Relaxed crystal structures

BaMoO4 (I41/a), relaxed in PBE0:
{"group": "I4_1/a", "origin": 2, "cell": {"a": 5.624, "c": 12.777}, "sites": [["Ba", "4a", 0, 0.25, 0.125], ["Mo", "4b", 0, 0.25, 0.625], ["O", "16f", 0.1181, 0.0186, 0.7017]]}

LuNbO4 (P4/mmm), relaxed in r2SCAN:
{"group": "P4/mmm", "cell": {"a": 3.55, "c": 5.164}, "sites": [["Lu", "1a", 0, 0, 0], ["Nb", "1d", 0.5, 0.5, 0.5], ["O", "4i", 0, 0.5, 0.2703]]}
